Relaxed structures from a DFT study of CHF3 adsorbed on hydroxylated anatase TiO2(001), with 4.7 terminal OH per nm²

They can include metastable forms and reference structures, such as a clean host or a free molecule. Learned potentials proposed many of the starting structures, and made any amorphous part.

A slab (CF3H13O78Ti36), relaxed in r2SCAN+rVV10 with the first 63 atoms held:
131
Lattice="11.3252 0 0 0 11.3252 0 0 0 29" pbc="T T F"
H 8.209 0.358 5
H 1.219 0.565 5.51
H 5.074 3.08 5.616
O 7.602 0.597 5.709
H 11.316 2.146 5.725
O 0.296 0.587 5.818
O 3.492 0.589 5.821
H 3.692 1.567 5.768
H 7.426 2.144 5.76
O 11.254 3.138 5.788
O 4.137 3.077 5.883
O 7.269 3.125 5.881
O 0.017 5.879 6.621
O 3.733 5.895 6.627
O 7.56 5.909 6.598
O 11.28 9.149 6.622
O 3.805 9.166 6.598
O 7.571 9.197 6.658
Ti 11.31 4.165 7.205
Ti 3.755 10.856 7.22
Ti 7.536 10.867 7.233
Ti 3.772 4.221 7.28
Ti 7.527 4.213 7.252
Ti 11.322 10.812 7.269
Ti -0.001 7.499 7.414
Ti 3.772 7.538 7.405
Ti 7.549 7.511 7.417
O 9.453 11.131 7.65
O 5.666 11.151 7.643
O 1.909 3.917 7.657
O 9.411 4.004 7.693
O 5.644 4.198 7.778
O 5.663 7.532 7.775
O 9.434 7.519 7.785
O 1.884 7.566 7.78
O 1.871 10.9 7.752
O 3.765 3.738 9.233
O 7.541 3.722 9.218
O 11.323 3.737 9.187
O 7.551 11.246 9.197
O 11.315 11.25 9.237
O 3.781 11.277 9.204
O 3.774 7.502 9.328
O 7.546 7.479 9.333
O 11.324 7.494 9.337
Ti 1.874 3.714 9.639
Ti 9.431 3.734 9.633
Ti 5.655 11.305 9.639
Ti 9.438 11.298 9.65
Ti 5.659 3.75 9.663
Ti 1.887 7.501 9.727
Ti 5.658 7.518 9.728
Ti 9.437 7.51 9.728
Ti 1.89 11.271 9.658
O 1.877 1.839 10.058
O 5.665 1.846 10.059
O 9.434 1.844 10.06
O 1.883 5.615 10.093
O 5.657 5.631 10.125
O 9.435 5.617 10.103
O 1.894 9.389 10.119
O 5.66 9.404 10.093
O 9.427 9.398 10.096
O 5.649 11.287 11.608
O 9.441 11.295 11.637
O 1.875 3.721 11.671
O 5.662 3.722 11.692
O 9.432 3.725 11.678
O 1.885 7.51 11.676
O 5.66 7.518 11.699
O 9.426 7.51 11.685
O 1.88 11.293 11.656
Ti 1.882 9.412 12.042
Ti 5.658 9.409 12.034
Ti 9.428 9.415 12.028
Ti 5.653 1.829 12.083
Ti 1.886 1.858 12.106
Ti 9.433 1.865 12.095
Ti 1.882 5.607 12.097
Ti 5.664 5.587 12.121
Ti 9.43 5.602 12.123
O 3.769 9.416 12.437
O 7.543 9.415 12.429
O 11.319 9.384 12.433
O 3.763 1.838 12.531
O 7.553 1.815 12.505
O 11.316 1.812 12.547
O 3.777 5.622 12.529
O 11.323 5.597 12.535
O 7.538 5.614 12.568
O 5.67 1.459 13.982
O 1.895 5.98 14.007
O 1.875 9.425 13.996
O 9.432 9.425 13.97
O 5.66 9.463 13.985
O 1.882 1.713 14.088
O 9.416 1.712 14.089
O 5.633 5.777 14.116
O 9.447 5.881 14.058
Ti 11.312 9.403 14.348
Ti 3.77 9.433 14.354
Ti 7.548 9.409 14.354
Ti 0.004 1.44 14.518
Ti 3.788 1.423 14.518
Ti 7.545 1.399 14.475
Ti 0.009 6.078 14.502
Ti 3.774 6.093 14.488
Ti 7.55 6.055 14.548
O 3.796 7.772 15.107
O 7.53 7.768 15.123
O 11.309 7.78 15.134
O 7.584 11.064 15.13
O 11.304 11.102 15.091
O 3.735 11.062 15.156
O 4.055 2.492 15.906
O 7.222 2.526 15.896
O 0.159 5.037 15.922
O 3.469 4.985 15.935
O 11.296 2.479 16.05
H 3.865 3.472 15.982
H 0.05 4.053 16.044
O 7.645 5.076 16.006
H 7.581 4.085 16.062
H 6.294 2.511 16.192
H 2.557 5.015 16.267
H 10.924 2.119 16.862
H 9.364 7.239 16.946
F 9.448 9.252 16.913
C 9.45 8.093 17.617
F 10.586 8.05 18.316
F 8.425 8.141 18.47

A slab (CF3H13O78Ti36), relaxed in r2SCAN+rVV10 with the first 63 atoms held:
131
Lattice="11.3252 0 0 0 11.3252 0 0 0 29" pbc="T T F"
H 8.209 0.358 5
H 1.219 0.565 5.51
H 5.074 3.08 5.616
O 7.602 0.597 5.709
H 11.316 2.146 5.725
O 0.296 0.587 5.818
O 3.492 0.589 5.821
H 3.692 1.567 5.768
H 7.426 2.144 5.76
O 11.254 3.138 5.788
O 4.137 3.077 5.883
O 7.269 3.125 5.881
O 0.017 5.879 6.621
O 3.733 5.895 6.627
O 7.56 5.909 6.598
O 11.28 9.149 6.622
O 3.805 9.166 6.598
O 7.571 9.197 6.658
Ti 11.31 4.165 7.205
Ti 3.755 10.856 7.22
Ti 7.536 10.867 7.233
Ti 3.772 4.221 7.28
Ti 7.527 4.213 7.252
Ti 11.322 10.812 7.269
Ti -0.001 7.499 7.414
Ti 3.772 7.538 7.405
Ti 7.549 7.511 7.417
O 9.453 11.131 7.65
O 5.666 11.151 7.643
O 1.909 3.917 7.657
O 9.411 4.004 7.693
O 5.644 4.198 7.778
O 5.663 7.532 7.775
O 9.434 7.519 7.785
O 1.884 7.566 7.78
O 1.871 10.9 7.752
O 3.765 3.738 9.233
O 7.541 3.722 9.218
O 11.323 3.737 9.187
O 7.551 11.246 9.197
O 11.315 11.25 9.237
O 3.781 11.277 9.204
O 3.774 7.502 9.328
O 7.546 7.479 9.333
O 11.324 7.494 9.337
Ti 1.874 3.714 9.639
Ti 9.431 3.734 9.633
Ti 5.655 11.305 9.639
Ti 9.438 11.298 9.65
Ti 5.659 3.75 9.663
Ti 1.887 7.501 9.727
Ti 5.658 7.518 9.728
Ti 9.437 7.51 9.728
Ti 1.89 11.271 9.658
O 1.877 1.839 10.058
O 5.665 1.846 10.059
O 9.434 1.844 10.06
O 1.883 5.615 10.093
O 5.657 5.631 10.125
O 9.435 5.617 10.103
O 1.894 9.389 10.119
O 5.66 9.404 10.093
O 9.427 9.398 10.096
O 5.648 11.288 11.611
O 9.446 11.294 11.638
O 1.874 3.721 11.671
O 5.671 3.722 11.693
O 9.424 3.725 11.677
O 1.887 7.51 11.672
O 5.657 7.517 11.699
O 9.429 7.508 11.687
O 1.879 11.291 11.655
Ti 1.883 9.411 12.039
Ti 5.656 9.411 12.031
Ti 9.432 9.414 12.031
Ti 5.657 1.834 12.084
Ti 1.884 1.858 12.105
Ti 9.432 1.867 12.092
Ti 1.88 5.609 12.097
Ti 5.667 5.591 12.125
Ti 9.43 5.602 12.125
O 3.768 9.407 12.437
O 7.545 9.405 12.423
O 11.322 9.371 12.434
O 3.767 1.837 12.526
O 7.554 1.802 12.509
O 11.313 1.82 12.541
O 3.776 5.612 12.53
O 11.321 5.592 12.54
O 7.539 5.62 12.573
O 5.671 1.493 13.996
O 1.893 6.017 13.996
O 1.879 9.428 13.994
O 9.435 9.431 13.977
O 5.658 9.477 13.981
O 1.881 1.693 14.077
O 9.416 1.729 14.092
O 5.631 5.789 14.112
O 9.449 5.867 14.065
Ti 7.545 9.404 14.343
Ti 11.322 9.393 14.348
Ti 3.77 9.425 14.355
Ti 3.79 1.42 14.506
Ti 7.551 1.397 14.485
Ti 11.321 1.443 14.514
Ti 0.006 6.074 14.509
Ti 3.771 6.092 14.482
Ti 7.555 6.057 14.558
O 3.804 7.773 15.112
O 7.526 7.778 15.123
O 11.302 7.78 15.137
O 7.586 11.062 15.129
O 11.298 11.106 15.079
O 3.733 11.064 15.159
O 3.978 2.454 15.935
O 7.251 2.497 15.933
O 0.217 4.998 15.896
O 3.434 4.963 15.905
H 3.816 3.44 15.994
O 7.613 5.052 15.991
O 0.01 2.441 16.072
H 0.083 4.023 16.053
H 7.567 4.061 16.056
H 2.505 4.986 16.193
H 6.34 2.461 16.27
H 11.117 2.013 16.908
H 2.226 0.383 16.965
F 1.601 9.809 17.147
C 1.756 11.033 17.679
F 0.535 0.162 18.035
F 2.489 10.914 18.785

A slab (CF3H13O78Ti36), relaxed in r2SCAN+rVV10 with the first 63 atoms held:
131
Lattice="11.3252 0 0 0 11.3252 0 0 0 29" pbc="T T F"
H 8.209 0.358 5
H 1.219 0.565 5.51
H 5.074 3.08 5.616
O 7.602 0.597 5.709
H 11.316 2.146 5.725
O 0.296 0.587 5.818
O 3.492 0.589 5.821
H 3.692 1.567 5.768
H 7.426 2.144 5.76
O 11.254 3.138 5.788
O 4.137 3.077 5.883
O 7.269 3.125 5.881
O 0.017 5.879 6.621
O 3.733 5.895 6.627
O 7.56 5.909 6.598
O 11.28 9.149 6.622
O 3.805 9.166 6.598
O 7.571 9.197 6.658
Ti 11.31 4.165 7.205
Ti 3.755 10.856 7.22
Ti 7.536 10.867 7.233
Ti 3.772 4.221 7.28
Ti 7.527 4.213 7.252
Ti 11.322 10.812 7.269
Ti -0.001 7.499 7.414
Ti 3.772 7.538 7.405
Ti 7.549 7.511 7.417
O 9.453 11.131 7.65
O 5.666 11.151 7.643
O 1.909 3.917 7.657
O 9.411 4.004 7.693
O 5.644 4.198 7.778
O 5.663 7.532 7.775
O 9.434 7.519 7.785
O 1.884 7.566 7.78
O 1.871 10.9 7.752
O 3.765 3.738 9.233
O 7.541 3.722 9.218
O 11.323 3.737 9.187
O 7.551 11.246 9.197
O 11.315 11.25 9.237
O 3.781 11.277 9.204
O 3.774 7.502 9.328
O 7.546 7.479 9.333
O 11.324 7.494 9.337
Ti 1.874 3.714 9.639
Ti 9.431 3.734 9.633
Ti 5.655 11.305 9.639
Ti 9.438 11.298 9.65
Ti 5.659 3.75 9.663
Ti 1.887 7.501 9.727
Ti 5.658 7.518 9.728
Ti 9.437 7.51 9.728
Ti 1.89 11.271 9.658
O 1.877 1.839 10.058
O 5.665 1.846 10.059
O 9.434 1.844 10.06
O 1.883 5.615 10.093
O 5.657 5.631 10.125
O 9.435 5.617 10.103
O 1.894 9.389 10.119
O 5.66 9.404 10.093
O 9.427 9.398 10.096
O 5.647 11.288 11.611
O 9.445 11.294 11.638
O 1.874 3.721 11.671
O 5.67 3.722 11.693
O 9.423 3.725 11.677
O 1.887 7.51 11.672
O 5.657 7.517 11.699
O 9.429 7.508 11.687
O 1.878 11.291 11.655
Ti 1.883 9.411 12.039
Ti 5.656 9.411 12.031
Ti 9.432 9.414 12.031
Ti 5.657 1.834 12.084
Ti 1.883 1.858 12.105
Ti 9.431 1.867 12.092
Ti 1.88 5.609 12.097
Ti 5.667 5.591 12.125
Ti 9.43 5.602 12.125
O 3.768 9.407 12.438
O 7.544 9.405 12.423
O 11.321 9.37 12.434
O 3.766 1.837 12.526
O 7.554 1.802 12.509
O 11.312 1.82 12.541
O 3.776 5.612 12.53
O 11.321 5.592 12.54
O 7.539 5.62 12.573
O 5.67 1.492 13.996
O 1.893 6.019 13.995
O 1.879 9.428 13.994
O 9.434 9.431 13.977
O 5.657 9.477 13.981
O 1.881 1.694 14.077
O 9.415 1.729 14.092
O 5.631 5.789 14.112
O 9.449 5.867 14.065
Ti 7.545 9.404 14.343
Ti 11.321 9.394 14.348
Ti 3.77 9.425 14.356
Ti 3.789 1.419 14.506
Ti 7.55 1.397 14.485
Ti 11.32 1.443 14.514
Ti 0.006 6.075 14.509
Ti 3.771 6.092 14.482
Ti 7.555 6.057 14.558
O 3.804 7.774 15.112
O 7.525 7.778 15.123
O 11.301 7.78 15.138
O 7.586 11.062 15.129
O 11.297 11.106 15.078
O 3.732 11.064 15.159
O 3.979 2.454 15.935
O 7.248 2.497 15.932
O 0.219 4.998 15.895
O 3.432 4.963 15.903
H 3.815 3.44 15.993
O 7.612 5.052 15.991
O 0.008 2.442 16.07
H 0.084 4.023 16.052
H 7.565 4.06 16.056
H 2.503 4.985 16.191
H 6.337 2.462 16.269
H 11.101 2.018 16.905
H 2.2 0.399 16.959
F 1.59 9.821 17.156
C 1.739 11.05 17.68
F 0.517 0.171 18.04
F 2.479 10.943 18.782

A slab (CF3H13O78Ti36), relaxed in r2SCAN+rVV10 with the first 63 atoms held:
131
Lattice="11.3252 0 0 0 11.3252 0 0 0 29" pbc="T T F"
H 8.209 0.358 5
H 1.219 0.565 5.51
H 5.074 3.08 5.616
O 7.602 0.597 5.709
H 11.316 2.146 5.725
O 0.296 0.587 5.818
O 3.492 0.589 5.821
H 3.692 1.567 5.768
H 7.426 2.144 5.76
O 11.254 3.138 5.788
O 4.137 3.077 5.883
O 7.269 3.125 5.881
O 0.017 5.879 6.621
O 3.733 5.895 6.627
O 7.56 5.909 6.598
O 11.28 9.149 6.622
O 3.805 9.166 6.598
O 7.571 9.197 6.658
Ti 11.31 4.165 7.205
Ti 3.755 10.856 7.22
Ti 7.536 10.867 7.233
Ti 3.772 4.221 7.28
Ti 7.527 4.213 7.252
Ti 11.322 10.812 7.269
Ti -0.001 7.499 7.414
Ti 3.772 7.538 7.405
Ti 7.549 7.511 7.417
O 9.453 11.131 7.65
O 5.666 11.151 7.643
O 1.909 3.917 7.657
O 9.411 4.004 7.693
O 5.644 4.198 7.778
O 5.663 7.532 7.775
O 9.434 7.519 7.785
O 1.884 7.566 7.78
O 1.871 10.9 7.752
O 3.765 3.738 9.233
O 7.541 3.722 9.218
O 11.323 3.737 9.187
O 7.551 11.246 9.197
O 11.315 11.25 9.237
O 3.781 11.277 9.204
O 3.774 7.502 9.328
O 7.546 7.479 9.333
O 11.324 7.494 9.337
Ti 1.874 3.714 9.639
Ti 9.431 3.734 9.633
Ti 5.655 11.305 9.639
Ti 9.438 11.298 9.65
Ti 5.659 3.75 9.663
Ti 1.887 7.501 9.727
Ti 5.658 7.518 9.728
Ti 9.437 7.51 9.728
Ti 1.89 11.271 9.658
O 1.877 1.839 10.058
O 5.665 1.846 10.059
O 9.434 1.844 10.06
O 1.883 5.615 10.093
O 5.657 5.631 10.125
O 9.435 5.617 10.103
O 1.894 9.389 10.119
O 5.66 9.404 10.093
O 9.427 9.398 10.096
O 5.646 11.287 11.604
O 9.437 11.296 11.637
O 1.87 3.722 11.672
O 5.666 3.722 11.694
O 9.434 3.725 11.68
O 1.889 7.51 11.675
O 5.659 7.517 11.699
O 9.426 7.51 11.685
O 1.885 11.294 11.655
Ti 1.884 9.412 12.039
Ti 5.655 9.409 12.031
Ti 9.428 9.414 12.028
Ti 5.653 1.828 12.08
Ti 1.886 1.859 12.104
Ti 9.431 1.865 12.096
Ti 1.882 5.609 12.1
Ti 5.667 5.588 12.125
Ti 9.433 5.602 12.125
O 3.769 9.418 12.435
O 7.542 9.415 12.424
O 11.32 9.389 12.425
O 3.762 1.846 12.532
O 7.552 1.817 12.507
O 11.316 1.808 12.546
O 3.779 5.618 12.533
O 11.324 5.607 12.539
O 7.541 5.618 12.574
O 5.667 1.416 13.969
O 1.896 5.993 14.007
O 1.877 9.422 13.992
O 9.431 9.419 13.973
O 5.658 9.464 13.982
O 1.881 1.703 14.089
O 9.415 1.7 14.093
O 5.637 5.782 14.118
O 9.45 5.88 14.062
Ti 7.543 9.404 14.347
Ti 11.316 9.408 14.34
Ti 3.77 9.432 14.355
Ti 0.005 1.433 14.513
Ti 3.789 1.416 14.512
Ti 7.54 1.383 14.472
Ti 0.009 6.099 14.509
Ti 3.775 6.094 14.49
Ti 7.557 6.057 14.557
O 3.798 7.773 15.112
O 7.531 7.77 15.127
O 11.305 7.795 15.147
O 7.592 11.049 15.14
O 11.294 11.089 15.1
O 3.73 11.058 15.161
O 4.085 2.499 15.884
O 7.179 2.521 15.869
O 3.474 4.983 15.935
O 0.179 5.052 15.927
O 11.308 2.509 16.009
H 3.876 3.476 15.971
H 0.133 4.052 15.979
H 7.548 4.066 16.044
O 7.643 5.057 16.006
H 6.245 2.509 16.149
H 2.571 5.021 16.289
H 10.673 2.371 16.725
H 9.548 5.356 17.636
F 9.351 3.379 17.931
C 9.615 4.617 18.431
F 10.838 4.576 18.967
F 8.732 4.851 19.4
